Relaxed structures from a DFT study of an adlayer of acac on Si-terminated NiSi2(111)

They can include metastable forms and reference structures, such as a clean host or a free molecule. Learned potentials proposed many of the starting structures, and made any amorphous part.

A slab (C10H14Ni36O4Si72), relaxed in rev-vdW-DF2 with the first 54 atoms held:
136
Lattice="11.5344 0 0 -5.7672 9.9891 0 0 0 32.5" pbc="T T F"
Si 0 2.22 6
Si 3.845 2.22 6
Si 7.69 2.22 6
Si -1.922 5.55 6
Si 1.922 5.55 6
Si 5.767 5.55 6
Si -3.845 8.879 6
Si 0 8.879 6
Si 3.845 8.879 6
Ni 1.922 1.11 6.785
Ni 5.767 1.11 6.785
Ni 9.612 1.11 6.785
Ni 0 4.44 6.785
Ni 3.845 4.44 6.785
Ni 7.69 4.44 6.785
Ni -1.922 7.769 6.785
Ni 1.922 7.769 6.785
Ni 5.767 7.769 6.785
Si 0 0 7.57
Si 3.845 0 7.57
Si 7.69 0 7.57
Si -1.922 3.33 7.57
Si 1.922 3.33 7.57
Si 5.767 3.33 7.57
Si -3.845 6.659 7.57
Si 0 6.659 7.57
Si 3.845 6.659 7.57
Si 1.922 1.11 9.139
Si 5.767 1.11 9.139
Si 9.612 1.11 9.139
Si 0 4.44 9.139
Si 3.845 4.44 9.139
Si 7.69 4.44 9.139
Si -1.922 7.769 9.139
Si 1.922 7.769 9.139
Si 5.767 7.769 9.139
Ni 0 0 9.924
Ni 3.845 0 9.924
Ni 7.69 0 9.924
Ni -1.922 3.33 9.924
Ni 1.922 3.33 9.924
Ni 5.767 3.33 9.924
Ni -3.845 6.659 9.924
Ni 0 6.659 9.924
Ni 3.845 6.659 9.924
Si 0 2.22 10.709
Si 3.845 2.22 10.709
Si 7.69 2.22 10.709
Si -1.922 5.55 10.709
Si 1.922 5.55 10.709
Si 5.767 5.55 10.709
Si -3.845 8.879 10.709
Si 0 8.879 10.709
Si 3.845 8.879 10.709
Si -1.889 3.322 12.274
Si 1.958 3.307 12.279
Si 5.806 3.315 12.278
Si -3.803 6.635 12.273
Si 0.034 6.641 12.278
Si 3.881 6.637 12.284
Si -5.738 9.969 12.275
Si -1.892 9.976 12.279
Si 1.953 9.976 12.283
Ni 0.025 2.201 13.048
Ni 1.956 5.514 13.042
Ni -3.814 8.85 13.046
Ni 0.021 8.866 13.038
Ni 3.893 2.208 13.07
Ni 7.731 2.209 13.052
Ni -1.875 5.538 13.084
Ni 5.812 5.531 13.053
Ni 3.883 8.863 13.056
Si 1.961 1.09 13.806
Si 1.951 7.745 13.784
Si 5.817 1.088 13.864
Si 9.646 1.092 13.855
Si 0.049 4.41 13.882
Si 3.888 4.43 13.869
Si 7.735 4.425 13.864
Si 5.804 7.744 13.854
Si -1.887 7.764 13.879
Si 0.047 2.179 15.443
Si 7.753 2.217 15.447
Si 5.854 5.507 15.446
Si -3.803 8.846 15.439
Si 3.927 2.205 15.48
Si -1.824 5.543 15.479
Si 1.975 5.507 15.458
Si 3.9 8.846 15.461
Si 0.044 8.851 15.454
Ni 1.95 7.723 16.024
Ni 1.973 1.075 16.058
Ni 5.86 1.085 16.156
Ni 9.658 1.074 16.157
Ni 0.089 4.382 16.199
Ni 3.925 4.437 16.165
Ni 7.779 4.425 16.175
Ni 5.816 7.728 16.155
Ni -1.873 7.78 16.196
Si 3.915 0.047 16.947
Si -1.849 3.289 16.885
Si 5.826 3.3 16.94
Si -3.788 6.65 16.882
Si 0.085 6.647 16.935
Si 3.868 6.662 16.926
Si 1.989 9.914 16.924
Si -5.681 9.975 16.908
Si 2.052 3.27 16.951
O 3.781 0.444 18.647
O 3.594 7.083 18.607
O 2.191 9.495 18.615
O 2.317 2.962 18.653
H 9.056 1.881 19.343
H 6.198 6.839 19.332
H -0.238 3.347 19.378
H -2.921 8.018 19.361
C 2.896 0.142 19.58
C 1.619 2.336 19.585
C 4.258 7.622 19.601
C 2.995 9.799 19.606
C 1.905 1.033 20.008
C 8.658 1.199 20.127
C 5.41 6.837 20.118
C 3.938 8.89 20.102
C 0.5 3.122 20.174
C -2.743 8.766 20.161
H 7.603 1.479 20.268
H 5.125 5.784 20.261
H 0.87 4.101 20.522
H -1.709 8.597 20.503
H 1.269 0.661 20.813
H 0.002 2.597 20.998
H 5.827 7.25 21.045
H -3.443 8.591 20.987
H 4.527 9.23 20.955
H 9.223 1.351 21.055

A slab (C10H14Ni36O4Si72), relaxed in rev-vdW-DF2 with the first 54 atoms held:
136
Lattice="11.5344 0 0 -5.7672 9.9891 0 0 0 32.5" pbc="T T F"
Si 0 2.22 6
Si 3.845 2.22 6
Si 7.69 2.22 6
Si -1.922 5.55 6
Si 1.922 5.55 6
Si 5.767 5.55 6
Si -3.845 8.879 6
Si 0 8.879 6
Si 3.845 8.879 6
Ni 1.922 1.11 6.785
Ni 5.767 1.11 6.785
Ni 9.612 1.11 6.785
Ni 0 4.44 6.785
Ni 3.845 4.44 6.785
Ni 7.69 4.44 6.785
Ni -1.922 7.769 6.785
Ni 1.922 7.769 6.785
Ni 5.767 7.769 6.785
Si 0 0 7.57
Si 3.845 0 7.57
Si 7.69 0 7.57
Si -1.922 3.33 7.57
Si 1.922 3.33 7.57
Si 5.767 3.33 7.57
Si -3.845 6.659 7.57
Si 0 6.659 7.57
Si 3.845 6.659 7.57
Si 1.922 1.11 9.139
Si 5.767 1.11 9.139
Si 9.612 1.11 9.139
Si 0 4.44 9.139
Si 3.845 4.44 9.139
Si 7.69 4.44 9.139
Si -1.922 7.769 9.139
Si 1.922 7.769 9.139
Si 5.767 7.769 9.139
Ni 0 0 9.924
Ni 3.845 0 9.924
Ni 7.69 0 9.924
Ni -1.922 3.33 9.924
Ni 1.922 3.33 9.924
Ni 5.767 3.33 9.924
Ni -3.845 6.659 9.924
Ni 0 6.659 9.924
Ni 3.845 6.659 9.924
Si 0 2.22 10.709
Si 3.845 2.22 10.709
Si 7.69 2.22 10.709
Si -1.922 5.55 10.709
Si 1.922 5.55 10.709
Si 5.767 5.55 10.709
Si -3.845 8.879 10.709
Si 0 8.879 10.709
Si 3.845 8.879 10.709
Si -1.894 3.306 12.279
Si 1.954 3.322 12.274
Si 5.794 3.313 12.278
Si -3.817 6.636 12.284
Si 0.031 6.64 12.278
Si 3.867 6.635 12.273
Si -5.733 9.968 12.274
Si -1.889 9.975 12.284
Si 1.956 9.973 12.279
Ni 0.045 2.201 13.046
Ni -1.888 5.515 13.041
Ni 3.883 8.848 13.047
Ni 0.046 8.865 13.041
Ni 3.874 2.208 13.053
Ni 7.712 2.204 13.071
Ni 1.944 5.537 13.084
Ni 5.789 5.529 13.052
Ni -3.814 8.861 13.056
Si 9.648 1.088 13.807
Si -1.88 7.744 13.787
Si 1.962 1.091 13.855
Si 5.791 1.086 13.871
Si 0.023 4.409 13.878
Si 3.87 4.423 13.865
Si 7.719 4.427 13.864
Si 5.802 7.743 13.855
Si 1.96 7.764 13.88
Si 0.064 2.177 15.438
Si 3.891 2.217 15.449
Si 5.79 5.509 15.447
Si 3.913 8.845 15.44
Si 7.713 2.2 15.481
Si -1.865 5.504 15.458
Si 1.934 5.543 15.478
Si -3.787 8.845 15.462
Si 0.066 8.848 15.457
Ni -1.84 7.719 16.029
Ni 9.672 1.075 16.06
Ni 1.987 1.074 16.156
Ni 5.782 1.08 16.167
Ni 0.022 4.38 16.194
Ni 3.866 4.426 16.177
Ni 7.717 4.433 16.156
Ni 5.83 7.73 16.156
Ni 1.986 7.78 16.198
Si 1.954 3.288 16.885
Si 5.815 3.3 16.943
Si 9.591 3.27 16.945
Si 0.026 6.644 16.934
Si -3.761 6.656 16.923
Si 3.897 6.65 16.885
Si -1.887 9.911 16.934
Si -5.745 9.975 16.908
Si 7.732 0.048 16.954
O 9.311 2.987 18.648
O -3.497 7.037 18.614
O -2.122 9.467 18.618
O 7.87 0.454 18.653
H 2.514 1.845 19.322
H 5.434 6.769 19.344
H 0.322 3.404 19.391
H 3.07 8.04 19.362
C 8.762 0.163 19.582
C 10.009 2.374 19.589
C -4.169 7.573 19.605
C -2.936 9.768 19.601
C 9.739 1.068 20.013
C 2.911 1.172 20.115
C 6.225 6.773 20.126
C -3.869 8.848 20.099
C -0.422 3.179 20.183
C 2.888 8.785 20.164
H 3.961 1.466 20.267
H 6.523 5.722 20.264
H -0.806 4.156 20.518
H 1.858 8.603 20.511
H 10.377 0.706 20.821
H -4.465 9.184 20.949
H 2.333 1.321 21.035
H 0.075 2.667 21.016
H 3.595 8.618 20.985
H 5.808 7.179 21.055

A slab (C15H21Ni36O6Si72), relaxed in rev-vdW-DF2 with the first 54 atoms held:
150
Lattice="11.5344 0 0 -5.7672 9.9891 0 0 0 32.5" pbc="T T F"
Si 0 2.22 6
Si 3.845 2.22 6
Si 7.69 2.22 6
Si -1.922 5.55 6
Si 1.922 5.55 6
Si 5.767 5.55 6
Si -3.845 8.879 6
Si 0 8.879 6
Si 3.845 8.879 6
Ni 1.922 1.11 6.785
Ni 5.767 1.11 6.785
Ni 9.612 1.11 6.785
Ni 0 4.44 6.785
Ni 3.845 4.44 6.785
Ni 7.69 4.44 6.785
Ni -1.922 7.769 6.785
Ni 1.922 7.769 6.785
Ni 5.767 7.769 6.785
Si 0 0 7.57
Si 3.845 0 7.57
Si 7.69 0 7.57
Si -1.922 3.33 7.57
Si 1.922 3.33 7.57
Si 5.767 3.33 7.57
Si -3.845 6.659 7.57
Si 0 6.659 7.57
Si 3.845 6.659 7.57
Si 1.922 1.11 9.139
Si 5.767 1.11 9.139
Si 9.612 1.11 9.139
Si 0 4.44 9.139
Si 3.845 4.44 9.139
Si 7.69 4.44 9.139
Si -1.922 7.769 9.139
Si 1.922 7.769 9.139
Si 5.767 7.769 9.139
Ni 0 0 9.924
Ni 3.845 0 9.924
Ni 7.69 0 9.924
Ni -1.922 3.33 9.924
Ni 1.922 3.33 9.924
Ni 5.767 3.33 9.924
Ni -3.845 6.659 9.924
Ni 0 6.659 9.924
Ni 3.845 6.659 9.924
Si 0 2.22 10.709
Si 3.845 2.22 10.709
Si 7.69 2.22 10.709
Si -1.922 5.55 10.709
Si 1.922 5.55 10.709
Si 5.767 5.55 10.709
Si -3.845 8.879 10.709
Si 0 8.879 10.709
Si 3.845 8.879 10.709
Si -1.878 3.326 12.284
Si 1.971 3.331 12.287
Si 5.813 3.328 12.283
Si -3.827 6.638 12.281
Si 0.017 6.637 12.281
Si 3.866 6.641 12.281
Si -5.735 9.97 12.293
Si -1.892 9.97 12.292
Si 1.952 9.968 12.291
Ni 0.055 2.221 13.027
Ni 3.902 2.22 13.027
Ni 7.741 2.218 13.025
Ni -3.815 8.845 13.04
Ni 0.028 8.844 13.037
Ni 3.875 8.847 13.041
Ni -1.909 5.535 13.076
Ni 1.942 5.544 13.075
Ni 5.785 5.538 13.078
Si 1.977 1.093 13.797
Si 5.819 1.091 13.803
Si 9.662 1.095 13.792
Si 0.02 4.432 13.874
Si 3.863 4.429 13.885
Si 7.705 4.425 13.894
Si -1.891 7.754 13.885
Si 1.955 7.762 13.896
Si 5.8 7.757 13.889
Si 7.793 2.201 15.446
Si 0.044 8.842 15.45
Si 0.118 2.213 15.451
Si 3.955 2.21 15.454
Si -1.91 5.535 15.495
Si 5.786 5.544 15.496
Si 1.946 5.558 15.492
Si -3.788 8.848 15.46
Si 3.899 8.854 15.461
Ni 2.052 1.085 16.041
Ni 9.742 1.095 16.034
Ni 5.889 1.077 16.05
Ni 0.015 4.426 16.162
Ni 3.848 4.423 16.18
Ni 7.691 4.404 16.194
Ni -1.876 7.766 16.201
Ni 1.973 7.791 16.223
Ni 5.818 7.776 16.207
Si 0.109 0.061 16.922
Si 3.947 0.052 16.936
Si 7.79 0.07 16.936
Si -3.799 6.636 16.945
Si 0.048 6.642 16.939
Si 3.892 6.643 16.948
Si 5.754 3.245 16.994
Si 1.919 3.254 16.994
Si 9.631 3.261 16.985
O 8.131 0.736 18.541
O 4.095 0.468 18.625
O 0.28 0.563 18.589
O 5.329 3.096 18.685
O 1.529 3.18 18.694
O 9.428 3.312 18.709
H -0.265 8.212 19.335
H -4.052 8.317 19.321
H 3.695 8.446 19.318
C 4.913 0.249 19.636
C 1.053 0.328 19.628
C 8.823 0.465 19.616
C 5.815 2.606 19.81
C 1.957 2.679 19.839
C 9.746 2.799 19.879
H 7.282 4.133 20.007
H 3.441 4.178 20.1
H 2.115 8.58 20.079
C -0.753 8.831 20.117
C -4.605 8.904 20.086
C 3.118 9.034 20.062
C 5.636 1.286 20.235
H 5.939 8.43 20.157
C 1.749 1.364 20.261
C 9.502 1.489 20.293
H -0.368 4.338 20.267
H -1.752 8.389 20.255
C 6.543 3.612 20.641
C 2.665 3.675 20.7
C -1.17 3.803 20.802
H 5.834 4.386 20.987
H 1.956 4.462 21.015
H -4.079 8.821 21.046
H -0.177 8.751 21.048
H 3.596 8.932 21.045
H -1.925 4.562 21.075
H 6.167 1.02 21.152
H 2.247 1.095 21.195
H 9.935 1.217 21.258
H 7.039 3.163 21.511
H 3.112 3.217 21.592
H -0.778 3.344 21.718

A slab (C15H21Ni36O6Si72), relaxed in rev-vdW-DF2 with the first 54 atoms held:
150
Lattice="11.5344 0 0 -5.7672 9.9891 0 0 0 32.5" pbc="T T F"
Si 0 2.22 6
Si 3.845 2.22 6
Si 7.69 2.22 6
Si -1.922 5.55 6
Si 1.922 5.55 6
Si 5.767 5.55 6
Si -3.845 8.879 6
Si 0 8.879 6
Si 3.845 8.879 6
Ni 1.922 1.11 6.785
Ni 5.767 1.11 6.785
Ni 9.612 1.11 6.785
Ni 0 4.44 6.785
Ni 3.845 4.44 6.785
Ni 7.69 4.44 6.785
Ni -1.922 7.769 6.785
Ni 1.922 7.769 6.785
Ni 5.767 7.769 6.785
Si 0 0 7.57
Si 3.845 0 7.57
Si 7.69 0 7.57
Si -1.922 3.33 7.57
Si 1.922 3.33 7.57
Si 5.767 3.33 7.57
Si -3.845 6.659 7.57
Si 0 6.659 7.57
Si 3.845 6.659 7.57
Si 1.922 1.11 9.139
Si 5.767 1.11 9.139
Si 9.612 1.11 9.139
Si 0 4.44 9.139
Si 3.845 4.44 9.139
Si 7.69 4.44 9.139
Si -1.922 7.769 9.139
Si 1.922 7.769 9.139
Si 5.767 7.769 9.139
Ni 0 0 9.924
Ni 3.845 0 9.924
Ni 7.69 0 9.924
Ni -1.922 3.33 9.924
Ni 1.922 3.33 9.924
Ni 5.767 3.33 9.924
Ni -3.845 6.659 9.924
Ni 0 6.659 9.924
Ni 3.845 6.659 9.924
Si 0 2.22 10.709
Si 3.845 2.22 10.709
Si 7.69 2.22 10.709
Si -1.922 5.55 10.709
Si 1.922 5.55 10.709
Si 5.767 5.55 10.709
Si -3.845 8.879 10.709
Si 0 8.879 10.709
Si 3.845 8.879 10.709
Si -1.898 3.3 12.28
Si 1.953 3.297 12.282
Si 5.793 3.314 12.284
Si -3.823 6.646 12.287
Si 0.029 6.634 12.289
Si 3.87 6.652 12.279
Si -5.738 9.978 12.271
Si -1.888 9.975 12.289
Si 1.959 9.972 12.278
Ni 7.716 2.19 13.046
Ni -1.898 5.515 13.038
Ni 1.956 5.514 13.038
Ni 5.783 5.544 13.046
Ni -3.824 8.872 13.039
Ni 0.045 8.861 13.037
Ni 0.019 2.196 13.07
Ni 3.884 2.197 13.068
Ni 3.89 8.88 13.071
Si 7.706 4.412 13.812
Si 1.964 7.744 13.81
Si -1.893 7.753 13.793
Si 1.955 1.095 13.86
Si 5.805 1.08 13.891
Si 9.63 1.102 13.931
Si 0.03 4.42 13.855
Si 3.878 4.413 13.867
Si 5.805 7.756 13.876
Si 1.993 5.491 15.433
Si 5.79 5.523 15.45
Si 0.043 2.183 15.474
Si 3.911 2.174 15.49
Si 7.712 2.186 15.468
Si -1.884 5.509 15.458
Si 0.076 8.838 15.471
Si -3.788 8.864 15.457
Si 3.915 8.865 15.478
Ni -1.865 7.74 16.034
Ni 1.973 1.083 16.15
Ni 0.053 4.421 16.145
Ni 7.7 4.412 16.065
Ni 2.007 7.705 16.065
Ni 5.822 1.043 16.194
Ni 3.901 4.391 16.175
Ni 5.845 7.74 16.183
Ni 9.627 1.103 16.259
Si 1.959 3.307 16.91
Si 5.841 3.287 16.949
Si -3.725 6.632 16.915
Si 3.885 6.628 16.905
Si 0.022 6.677 16.903
Si -5.718 9.964 16.918
Si -1.887 3.381 16.955
Si -1.877 9.888 16.986
Si 1.929 9.877 17.027
O -2.049 4.002 18.597
O -3.466 6.485 18.629
O -0.024 6.966 18.616
O 1.701 9.354 18.717
O -2.04 9.725 18.68
H 8.633 1.631 19.33
H 4.269 9.531 19.326
H 1.58 1.441 19.355
H 5.523 6.817 19.368
C 2.365 8.569 19.545
C 3.57 0.694 19.626
C 8.667 3.715 19.585
H 0.422 4.514 19.551
C 7.407 5.89 19.602
C 0.763 6.603 19.608
H 5.64 0.983 19.747
C 1.893 7.326 19.987
C 2.149 0.829 20.078
C 4.67 1.34 20.102
C 7.719 4.618 20.076
C 3.633 9.102 20.123
H -4.078 9.818 20.063
C 8.788 2.352 20.154
C 6.272 6.664 20.172
C 0.378 5.338 20.291
H 2.918 3.46 20.413
H 9.821 2.188 20.508
H 6.612 7.668 20.471
H -0.673 5.398 20.616
H 4.187 8.326 20.661
H 2.488 6.868 20.779
H 3.404 9.916 20.829
H 7.118 4.252 20.909
H 8.059 2.164 20.953
H 5.805 6.153 21.022
H 2.05 1.259 21.079
C 4.735 2.427 21.068
H 1.023 5.109 21.147
C 3.545 3.342 21.307
H 3.93 4.319 21.629
O 5.798 2.67 21.658
H 2.918 2.95 22.125

A slab (C15H21Ni36O6Si72), relaxed in rev-vdW-DF2 with the first 54 atoms held:
150
Lattice="11.5344 0 0 -5.7672 9.9891 0 0 0 32.5" pbc="T T F"
Si 0 2.22 6
Si 3.845 2.22 6
Si 7.69 2.22 6
Si -1.922 5.55 6
Si 1.922 5.55 6
Si 5.767 5.55 6
Si -3.845 8.879 6
Si 0 8.879 6
Si 3.845 8.879 6
Ni 1.922 1.11 6.785
Ni 5.767 1.11 6.785
Ni 9.612 1.11 6.785
Ni 0 4.44 6.785
Ni 3.845 4.44 6.785
Ni 7.69 4.44 6.785
Ni -1.922 7.769 6.785
Ni 1.922 7.769 6.785
Ni 5.767 7.769 6.785
Si 0 0 7.57
Si 3.845 0 7.57
Si 7.69 0 7.57
Si -1.922 3.33 7.57
Si 1.922 3.33 7.57
Si 5.767 3.33 7.57
Si -3.845 6.659 7.57
Si 0 6.659 7.57
Si 3.845 6.659 7.57
Si 1.922 1.11 9.139
Si 5.767 1.11 9.139
Si 9.612 1.11 9.139
Si 0 4.44 9.139
Si 3.845 4.44 9.139
Si 7.69 4.44 9.139
Si -1.922 7.769 9.139
Si 1.922 7.769 9.139
Si 5.767 7.769 9.139
Ni 0 0 9.924
Ni 3.845 0 9.924
Ni 7.69 0 9.924
Ni -1.922 3.33 9.924
Ni 1.922 3.33 9.924
Ni 5.767 3.33 9.924
Ni -3.845 6.659 9.924
Ni 0 6.659 9.924
Ni 3.845 6.659 9.924
Si 0 2.22 10.709
Si 3.845 2.22 10.709
Si 7.69 2.22 10.709
Si -1.922 5.55 10.709
Si 1.922 5.55 10.709
Si 5.767 5.55 10.709
Si -3.845 8.879 10.709
Si 0 8.879 10.709
Si 3.845 8.879 10.709
Si -1.902 3.316 12.282
Si 1.937 3.296 12.29
Si 5.796 3.304 12.287
Si -3.807 6.637 12.274
Si 3.876 6.642 12.292
Si 0.022 6.653 12.285
Si -5.732 9.969 12.281
Si -1.894 9.958 12.28
Si 1.957 9.976 12.288
Ni 3.873 2.175 13.037
Ni 1.933 5.519 13.012
Ni 5.814 5.534 13.034
Ni 3.895 8.869 13.044
Ni 0.004 2.197 13.063
Ni 7.716 2.199 13.055
Ni -1.885 5.539 13.072
Ni -3.806 8.838 13.066
Ni 0.028 8.878 13.056
Si 1.945 1.083 13.815
Si 3.874 4.414 13.759
Si 1.958 7.75 13.781
Si 5.801 1.1 13.92
Si 9.623 1.085 13.902
Si 0.03 4.415 13.881
Si 7.728 4.417 13.857
Si 5.802 7.742 13.866
Si -1.875 7.758 13.908
Si 1.966 5.503 15.445
Si 5.832 5.501 15.432
Si -0.01 2.177 15.468
Si 3.868 2.162 15.466
Si 7.728 2.202 15.475
Si -1.857 5.543 15.482
Si -3.803 8.834 15.475
Si 3.911 8.842 15.468
Si 0.067 8.877 15.493
Ni 3.894 4.39 15.987
Ni 1.995 7.715 16.011
Ni 1.909 1.067 16.069
Ni 5.803 1.125 16.237
Ni 9.604 1.052 16.23
Ni 0.06 4.406 16.187
Ni 7.759 4.415 16.155
Ni 5.816 7.702 16.173
Ni -1.847 7.784 16.221
Si -1.867 3.294 16.926
Si 2.044 3.301 16.896
Si -3.786 6.625 16.909
Si 3.87 6.565 16.895
Si -5.728 9.947 16.931
Si 3.853 0.053 17.022
Si 5.779 3.4 16.994
Si 0.106 6.656 16.968
Si 1.919 9.887 16.985
O 2.411 3.138 18.604
O 3.752 6.417 18.62
O 1.702 9.254 18.631
O 3.523 0.447 18.72
O 5.517 4.013 18.665
O 0.337 6.76 18.694
H -3.525 8.15 19.089
H 8.111 3.97 19.236
H 6.224 1.566 19.294
H 0.009 3.958 19.355
C 2.445 0.257 19.467
C 6.15 4.763 19.534
C 1.64 2.647 19.559
C 0.921 9.534 19.646
H -2.064 6.311 19.72
C 4.475 6.669 19.69
C -0.195 7.284 19.777
C 1.633 1.303 19.918
H 4.132 8.761 19.853
C -3.591 8.86 19.934
C 6.677 0.955 20.103
C 7.445 4.256 20.074
C 5.607 5.95 20.058
H 7.712 1.311 20.228
C 0.698 3.624 20.159
C 0.105 8.563 20.241
C -1.235 6.445 20.44
H -4.582 8.773 20.398
H 1.248 4.523 20.484
C 4.022 7.855 20.477
H 0.879 1.019 20.654
H 7.271 3.352 20.674
H 7.942 5.003 20.703
H -0.854 5.442 20.666
H 2.947 7.768 20.704
H -2.823 8.558 20.663
H 6.153 6.357 20.91
H 6.099 1.103 21.023
H 0.121 3.204 20.993
H -0.427 8.883 21.138
H -1.618 6.899 21.363
H 4.587 7.976 21.41

A slab (C15H21Ni36O6Si72), relaxed in rev-vdW-DF2 with the first 54 atoms held:
150
Lattice="11.5344 0 0 -5.7672 9.9891 0 0 0 32.5" pbc="T T F"
Si 0 2.22 6
Si 3.845 2.22 6
Si 7.69 2.22 6
Si -1.922 5.55 6
Si 1.922 5.55 6
Si 5.767 5.55 6
Si -3.845 8.879 6
Si 0 8.879 6
Si 3.845 8.879 6
Ni 1.922 1.11 6.785
Ni 5.767 1.11 6.785
Ni 9.612 1.11 6.785
Ni 0 4.44 6.785
Ni 3.845 4.44 6.785
Ni 7.69 4.44 6.785
Ni -1.922 7.769 6.785
Ni 1.922 7.769 6.785
Ni 5.767 7.769 6.785
Si 0 0 7.57
Si 3.845 0 7.57
Si 7.69 0 7.57
Si -1.922 3.33 7.57
Si 1.922 3.33 7.57
Si 5.767 3.33 7.57
Si -3.845 6.659 7.57
Si 0 6.659 7.57
Si 3.845 6.659 7.57
Si 1.922 1.11 9.139
Si 5.767 1.11 9.139
Si 9.612 1.11 9.139
Si 0 4.44 9.139
Si 3.845 4.44 9.139
Si 7.69 4.44 9.139
Si -1.922 7.769 9.139
Si 1.922 7.769 9.139
Si 5.767 7.769 9.139
Ni 0 0 9.924
Ni 3.845 0 9.924
Ni 7.69 0 9.924
Ni -1.922 3.33 9.924
Ni 1.922 3.33 9.924
Ni 5.767 3.33 9.924
Ni -3.845 6.659 9.924
Ni 0 6.659 9.924
Ni 3.845 6.659 9.924
Si 0 2.22 10.709
Si 3.845 2.22 10.709
Si 7.69 2.22 10.709
Si -1.922 5.55 10.709
Si 1.922 5.55 10.709
Si 5.767 5.55 10.709
Si -3.845 8.879 10.709
Si 0 8.879 10.709
Si 3.845 8.879 10.709
Si -1.897 3.297 12.285
Si 1.952 3.299 12.284
Si 5.795 3.308 12.291
Si -3.823 6.641 12.29
Si 0.029 6.634 12.287
Si 3.871 6.652 12.28
Si -5.738 9.978 12.274
Si -1.888 9.972 12.291
Si 1.965 9.968 12.279
Ni 7.72 2.182 13.033
Ni -1.896 5.515 13.036
Ni 1.954 5.517 13.04
Ni 5.781 5.54 13.04
Ni -3.824 8.867 13.038
Ni 0.048 8.861 13.033
Ni 0.022 2.198 13.076
Ni 3.88 2.194 13.061
Ni 3.893 8.876 13.079
Si 7.706 4.405 13.822
Si 1.964 7.745 13.818
Si -1.889 7.751 13.792
Si 1.954 1.09 13.861
Si 5.805 1.085 13.9
Si 9.631 1.1 13.934
Si 0.029 4.421 13.863
Si 3.877 4.411 13.856
Si 5.807 7.751 13.885
Si 1.984 5.497 15.437
Si 0.036 2.187 15.486
Si 3.903 2.171 15.496
Si 7.726 2.172 15.474
Si -1.887 5.502 15.461
Si 5.797 5.522 15.455
Si 0.087 8.839 15.459
Si -3.791 8.85 15.453
Si 3.926 8.86 15.491
Ni -1.858 7.737 16.035
Ni 3.897 4.39 16.147
Ni 7.707 4.398 16.072
Ni 2.011 7.712 16.077
Ni 1.968 1.072 16.151
Ni 5.817 1.053 16.199
Ni 0.046 4.422 16.155
Ni 5.858 7.727 16.205
Ni 9.634 1.098 16.267
Si 1.96 3.305 16.908
Si -3.71 6.604 16.938
Si 3.889 6.622 16.916
Si 0.022 6.679 16.914
Si -5.715 9.959 16.932
Si 5.859 3.331 16.981
Si -1.907 3.386 17
Si -1.889 9.861 16.959
Si 1.928 9.888 17.04
O -3.311 6.482 18.624
O -0.008 7.003 18.627
O -1.946 3.965 18.661
O -2.303 9.771 18.731
H 5.433 1.214 18.766
O 5.666 3.636 18.766
O 1.724 9.418 18.756
H 4.311 9.541 19.287
C 4.647 1.655 19.386
C 3.536 0.822 19.534
C 4.761 3.035 19.517
H 0.471 4.534 19.514
H 3.278 4.529 19.548
C 2.401 8.601 19.55
H 8.494 1.709 19.636
C 0.795 6.63 19.607
H 5.733 6.851 19.568
C 8.853 3.789 19.739
C 7.663 6.007 19.715
H 1.578 1.581 19.761
C 1.926 7.356 19.981
C 3.695 9.107 20.097
C 8.928 2.435 20.35
C 3.897 3.975 20.281
C 8.02 4.778 20.27
C 0.437 5.345 20.269
C 6.577 6.848 20.288
C 2.324 1.033 20.373
H 6.909 7.895 20.369
H 9.981 2.139 20.49
H 1.88 0.058 20.615
H -0.608 5.382 20.621
H 4.258 8.31 20.596
H 4.532 4.722 20.782
H 2.536 6.886 20.755
H 3.508 9.911 20.827
H 3.252 3.485 21.016
H 1.103 5.107 21.108
H 7.505 4.508 21.194
H 2.522 1.593 21.294
H 8.386 2.366 21.302
H 6.228 6.487 21.265
